Relaxed surfaces of ScCo2Si2 (I4/mmm)

Miller indices refer to the conventional cell with roughly a = 3.7 Å, c = 9.5 Å. A slab's termination, or an adsorbate's site, needn't be the most stable one. Unless it was free, the lattice is the bulk crystal's, which may come from another functional.

A (100) slab (8 Co, 4 Sc and 8 Si atoms), relaxed in RPBE:
20
Lattice="3.7976 0 0 0 9.6826 0 0 0 20.5964" pbc="T T F"
Si 0 3.596 7.318
Si 0 6.087 7.318
Co 1.899 2.421 7.53
Co 1.899 7.262 7.53
Sc 0 0 7.696
Sc 1.899 4.841 9.219
Co 0 2.413 9.322
Co 0 7.27 9.322
Si 1.899 1.203 9.402
Si 1.899 8.479 9.402
Si 0 3.638 11.194
Si 0 6.045 11.194
Co 1.899 2.428 11.274
Co 1.899 7.254 11.274
Sc 0 0 11.377
Sc 1.899 4.841 12.901
Co 0 2.42 13.067
Co 0 7.262 13.067
Si 1.899 1.246 13.278
Si 1.899 8.437 13.278

A (100) slab with CO added as an adsorbate (1 C, 16 Co, 1 O, 8 Sc and 16 Si atoms), relaxed in RPBE with the first 20 atoms held:
42
Lattice="7.5953 0 0 0 9.6826 0 0 0 20.5964" pbc="T T F"
Si 0 3.596 6.068
Si 3.798 3.596 6.068
Si 0 6.087 6.068
Si 3.798 6.087 6.068
Co 1.899 2.421 6.28
Co 5.696 2.421 6.28
Co 1.899 7.262 6.28
Co 5.696 7.262 6.28
Sc 0 0 6.446
Sc 3.798 0 6.446
Sc 1.899 4.841 7.969
Sc 5.696 4.841 7.969
Co 0 2.413 8.072
Co 3.798 2.413 8.072
Co 0 7.27 8.072
Co 3.798 7.27 8.072
Si 1.899 1.203 8.152
Si 5.696 1.203 8.152
Si 1.899 8.479 8.152
Si 5.696 8.479 8.152
Si 0 6.024 9.935
Si 3.798 6.019 9.911
Co 1.898 2.408 10.037
Co 5.698 2.408 10.037
Si 0 3.62 9.974
Si 3.798 3.616 9.966
Co 1.914 7.227 10.004
Co 5.681 7.227 10.004
Sc 0 9.646 10.128
Sc 3.798 9.614 10.151
Sc 1.914 4.894 11.672
Sc 5.681 4.894 11.672
Co 3.799 2.347 11.808
Co 0 2.364 11.824
Co 0.001 7.286 11.757
Co 3.798 7.072 11.94
Si 1.897 1.182 12.02
Si 5.699 1.181 12.02
Si 1.928 8.362 12.016
Si 5.669 8.361 12.016
C 3.793 6.29 13.494
O 3.79 5.804 14.57

A (100) slab with CO added as an adsorbate (1 C, 16 Co, 1 O, 8 Sc and 16 Si atoms), relaxed in RPBE with the first 20 atoms held:
42
Lattice="7.5953 0 0 0 9.6826 0 0 0 20.5964" pbc="T T F"
Si 0 3.596 6.068
Si 3.798 3.596 6.068
Si 0 6.087 6.068
Si 3.798 6.087 6.068
Co 1.899 2.421 6.28
Co 5.696 2.421 6.28
Co 1.899 7.262 6.28
Co 5.696 7.262 6.28
Sc 0 0 6.446
Sc 3.798 0 6.446
Sc 1.899 4.841 7.969
Sc 5.696 4.841 7.969
Co 0 2.413 8.072
Co 3.798 2.413 8.072
Co 0 7.27 8.072
Co 3.798 7.27 8.072
Si 1.899 1.203 8.152
Si 5.696 1.203 8.152
Si 1.899 8.479 8.152
Si 5.696 8.479 8.152
Si 3.807 6.031 9.94
Si 7.586 6.024 9.914
Co 1.897 2.415 10.032
Co 5.692 2.413 10.033
Si 3.794 3.626 9.965
Si 7.591 3.622 9.969
Co 1.885 7.229 10.003
Co 5.712 7.24 10.009
Sc 3.798 9.646 10.122
Sc 7.591 9.627 10.153
Sc 5.685 4.841 11.739
Sc 1.893 4.911 11.661
Co 0.004 2.333 11.798
Co 3.794 2.376 11.815
Co 3.799 7.296 11.757
Co 0.005 7.098 11.92
Si 1.908 1.186 12.016
Si 5.686 1.191 12.016
Si 1.882 8.381 12.008
Si 5.723 8.377 12.018
C 7.26 6.057 13.241
O 6.732 5.218 13.936
